Relaxed structures from a DFT study of the reaction Cl* + H* → HCl(g) (recombinative desorption; both atoms leave one Ge atom) with both atoms from the first of two neighbouring top atoms that aren't dimerised (GeH-Cl and GeH-H) on otherwise H-covered Si(001)-2×1, with its top three layers of Ge

They can include metastable forms and reference structures, such as a clean host or a free molecule. Learned potentials proposed many of the starting structures, and made any amorphous part.

A slab (ClGe48H49Si64), relaxed in r2SCAN+rVV10 with the first 64 atoms held:
162
Lattice="15.3748 0 0 0 15.3748 0 0 0 25" pbc="T T F"
H 1.922 0.789 6
H 5.766 0.789 6
H 9.609 0.789 6
H 13.453 0.789 6
H 1.922 3.055 6
H 5.766 3.055 6
H 9.609 3.055 6
H 13.453 3.055 6
H 1.922 4.633 6
H 5.766 4.633 6
H 9.609 4.633 6
H 13.453 4.633 6
H 1.922 6.899 6
H 5.766 6.899 6
H 9.609 6.899 6
H 13.453 6.899 6
H 1.922 8.476 6
H 5.766 8.476 6
H 9.609 8.476 6
H 13.453 8.476 6
H 1.922 10.742 6
H 5.766 10.742 6
H 9.609 10.742 6
H 13.453 10.742 6
H 1.922 12.32 6
H 5.766 12.32 6
H 9.609 12.32 6
H 13.453 12.32 6
H 1.922 14.586 6
H 5.766 14.586 6
H 9.609 14.586 6
H 13.453 14.586 6
Si 1.922 1.922 6.968
Si 5.766 1.922 6.968
Si 9.609 1.922 6.968
Si 13.453 1.922 6.968
Si 1.922 5.766 6.968
Si 5.766 5.766 6.968
Si 9.609 5.766 6.968
Si 13.453 5.766 6.968
Si 1.922 9.609 6.968
Si 5.766 9.609 6.968
Si 9.609 9.609 6.968
Si 13.453 9.609 6.968
Si 1.922 13.453 6.968
Si 5.766 13.453 6.968
Si 9.609 13.453 6.968
Si 13.453 13.453 6.968
Si 0 1.922 8.327
Si 3.844 1.922 8.327
Si 7.687 1.922 8.327
Si 11.531 1.922 8.327
Si 0 5.766 8.327
Si 3.844 5.766 8.327
Si 7.687 5.766 8.327
Si 11.531 5.766 8.327
Si 0 9.609 8.327
Si 3.844 9.609 8.327
Si 7.687 9.609 8.327
Si 11.531 9.609 8.327
Si 0 13.453 8.327
Si 3.844 13.453 8.327
Si 7.687 13.453 8.327
Si 11.531 13.453 8.327
Si 3.871 0 9.688
Si 7.663 0 9.686
Si 11.556 0 9.685
Si 15.351 0 9.686
Si 3.86 3.839 9.676
Si 7.674 3.848 9.694
Si 11.543 3.847 9.692
Si 15.356 3.839 9.675
Si 3.869 7.687 9.687
Si 7.656 7.687 9.685
Si 11.561 7.687 9.685
Si 15.351 7.687 9.683
Si 3.86 11.535 9.676
Si 7.674 11.527 9.694
Si 11.543 11.527 9.692
Si 15.357 11.536 9.675
Si 1.923 0 10.971
Si 9.61 0 10.973
Si 1.921 3.842 10.969
Si 9.609 3.878 11.017
Si 1.921 7.687 10.97
Si 9.607 7.688 10.962
Si 1.921 11.533 10.969
Si 9.609 11.497 11.017
Si 5.768 0 11.111
Si 13.453 0 11.105
Si 5.756 3.826 11.08
Si 13.46 3.826 11.078
Si 5.764 7.688 11.111
Si 13.457 7.687 11.104
Si 5.756 11.549 11.08
Si 13.46 11.548 11.078
Ge 1.923 1.921 12.33
Ge 9.611 1.926 12.336
Ge 1.919 5.764 12.327
Ge 1.919 9.611 12.327
Ge 9.611 13.449 12.335
Ge 1.923 13.453 12.331
Ge 9.617 5.828 12.393
Ge 9.616 9.547 12.393
Ge 5.767 1.924 12.547
Ge 13.455 1.922 12.54
Ge 5.752 5.732 12.514
Ge 13.462 5.733 12.505
Ge 5.752 9.643 12.514
Ge 13.461 9.641 12.504
Ge 5.767 13.45 12.547
Ge 13.455 13.452 12.54
Ge 0.088 1.922 13.901
Ge 3.755 1.924 13.904
Ge 7.78 1.928 13.909
Ge 11.446 1.924 13.905
Ge 7.741 5.728 13.91
Ge 0.077 5.759 13.887
Ge 3.753 5.763 13.895
Ge 11.495 5.765 13.905
Ge 0.077 9.615 13.887
Ge 3.753 9.612 13.895
Ge 7.741 9.647 13.91
Ge 11.495 9.61 13.906
Ge 7.78 13.447 13.909
Ge 0.088 13.452 13.901
Ge 3.756 13.451 13.905
Ge 11.446 13.451 13.905
Ge 0.683 0 15.219
Ge 3.16 0 15.22
Ge 8.373 0 15.224
Ge 10.85 0 15.223
Ge 0.679 3.847 15.216
Ge 3.156 3.847 15.219
Ge 10.863 3.85 15.226
Ge 0.666 7.687 15.195
Ge 3.133 7.688 15.202
Ge 7.317 7.687 15.234
Ge 0.68 11.527 15.216
Ge 3.156 11.528 15.22
Ge 10.863 11.524 15.227
Ge 8.389 3.838 15.251
Ge 11.695 7.687 15.318
Ge 8.388 11.538 15.25
H 5.818 7.687 15.563
H 13.1 7.687 15.93
H 10.676 7.688 16.449
H 0.091 -0.001 16.635
H 3.75 0.001 16.638
H 7.784 0 16.641
H 11.442 0 16.639
H 0.085 3.848 16.632
H 11.455 3.844 16.642
H 3.748 3.85 16.636
H 0.093 7.687 16.619
H 3.692 7.688 16.631
H 0.084 11.525 16.631
H 3.747 11.525 16.637
H 11.455 11.53 16.643
H 7.792 3.838 16.662
H 7.79 11.539 16.662
Cl 8.174 7.687 17.244

A slab (Ge48H48Si64), relaxed in r2SCAN+rVV10 with the first 64 atoms held:
160
Lattice="15.3748 0 0 0 15.3748 0 0 0 25" pbc="T T F"
H 1.922 0.789 6
H 5.766 0.789 6
H 9.609 0.789 6
H 13.453 0.789 6
H 1.922 3.055 6
H 5.766 3.055 6
H 9.609 3.055 6
H 13.453 3.055 6
H 1.922 4.633 6
H 5.766 4.633 6
H 9.609 4.633 6
H 13.453 4.633 6
H 1.922 6.899 6
H 5.766 6.899 6
H 9.609 6.899 6
H 13.453 6.899 6
H 1.922 8.476 6
H 5.766 8.476 6
H 9.609 8.476 6
H 13.453 8.476 6
H 1.922 10.742 6
H 5.766 10.742 6
H 9.609 10.742 6
H 13.453 10.742 6
H 1.922 12.32 6
H 5.766 12.32 6
H 9.609 12.32 6
H 13.453 12.32 6
H 1.922 14.586 6
H 5.766 14.586 6
H 9.609 14.586 6
H 13.453 14.586 6
Si 1.922 1.922 6.968
Si 5.766 1.922 6.968
Si 9.609 1.922 6.968
Si 13.453 1.922 6.968
Si 1.922 5.766 6.968
Si 5.766 5.766 6.968
Si 9.609 5.766 6.968
Si 13.453 5.766 6.968
Si 1.922 9.609 6.968
Si 5.766 9.609 6.968
Si 9.609 9.609 6.968
Si 13.453 9.609 6.968
Si 1.922 13.453 6.968
Si 5.766 13.453 6.968
Si 9.609 13.453 6.968
Si 13.453 13.453 6.968
Si 0 1.922 8.327
Si 3.844 1.922 8.327
Si 7.687 1.922 8.327
Si 11.531 1.922 8.327
Si 0 5.766 8.327
Si 3.844 5.766 8.327
Si 7.687 5.766 8.327
Si 11.531 5.766 8.327
Si 0 9.609 8.327
Si 3.844 9.609 8.327
Si 7.687 9.609 8.327
Si 11.531 9.609 8.327
Si 0 13.453 8.327
Si 3.844 13.453 8.327
Si 7.687 13.453 8.327
Si 11.531 13.453 8.327
Si 3.867 0 9.684
Si 7.661 0 9.684
Si 11.554 0 9.686
Si 15.349 0 9.687
Si 3.87 3.843 9.684
Si 7.666 3.845 9.687
Si 11.546 3.847 9.691
Si 15.354 3.842 9.681
Si 3.871 7.687 9.684
Si 7.66 7.687 9.684
Si 11.561 7.687 9.679
Si 15.355 7.687 9.684
Si 3.87 11.531 9.684
Si 7.666 11.53 9.687
Si 11.545 11.528 9.691
Si 15.354 11.533 9.681
Si 1.921 0 10.971
Si 9.607 0 10.97
Si 1.923 3.842 10.97
Si 9.601 3.86 10.994
Si 1.925 7.687 10.97
Si 9.616 7.687 10.959
Si 1.923 11.533 10.97
Si 9.601 11.515 10.994
Si 5.764 0 11.103
Si 13.45 0 11.107
Si 5.767 3.842 11.101
Si 13.455 3.832 11.092
Si 5.764 7.687 11.107
Si 13.454 7.687 11.099
Si 5.767 11.532 11.101
Si 13.455 11.542 11.092
Ge 1.922 1.921 12.331
Ge 9.603 1.922 12.332
Ge 1.928 5.764 12.327
Ge 1.928 9.611 12.327
Ge 1.922 13.453 12.331
Ge 9.603 13.453 12.332
Ge 9.587 5.8 12.355
Ge 9.586 9.575 12.355
Ge 5.767 1.921 12.54
Ge 13.45 1.922 12.547
Ge 5.788 5.76 12.539
Ge 13.472 5.755 12.521
Ge 5.788 9.615 12.54
Ge 13.472 9.62 12.522
Ge 5.767 13.454 12.539
Ge 13.45 13.453 12.547
Ge 0.088 1.921 13.903
Ge 3.758 1.922 13.9
Ge 7.772 1.93 13.905
Ge 11.436 1.92 13.904
Ge 11.458 5.711 13.875
Ge 0.095 5.761 13.899
Ge 3.769 5.762 13.89
Ge 0.095 9.613 13.899
Ge 3.769 9.613 13.889
Ge 11.457 9.664 13.875
Ge 7.772 13.445 13.904
Ge 0.088 13.453 13.903
Ge 3.758 13.453 13.9
Ge 11.436 13.455 13.904
Ge 7.766 5.877 13.951
Ge 7.766 9.498 13.951
Ge 0.685 0 15.22
Ge 3.162 0 15.218
Ge 8.361 0 15.22
Ge 10.838 0 15.223
Ge 0.689 3.842 15.22
Ge 3.166 3.846 15.215
Ge 10.816 3.831 15.229
Ge 8.339 3.883 15.195
Ge 0.692 7.687 15.21
Ge 3.173 7.687 15.204
Ge 11.223 7.687 15.198
Ge 0.69 11.532 15.22
Ge 3.166 11.528 15.215
Ge 8.338 11.493 15.194
Ge 10.815 11.544 15.23
Ge 7.822 7.687 15.626
H 9.642 7.685 15.705
H 0.093 -0.001 16.637
H 3.752 0.001 16.635
H 7.775 -0.001 16.639
H 11.435 0.001 16.638
H 0.096 3.848 16.636
H 3.756 3.848 16.633
H 7.78 3.847 16.626
H 11.431 3.856 16.635
H 0.103 7.687 16.629
H 3.76 7.689 16.625
H 11.892 7.688 16.582
H 0.096 11.525 16.636
H 3.756 11.527 16.633
H 7.779 11.528 16.626
H 11.43 11.52 16.636
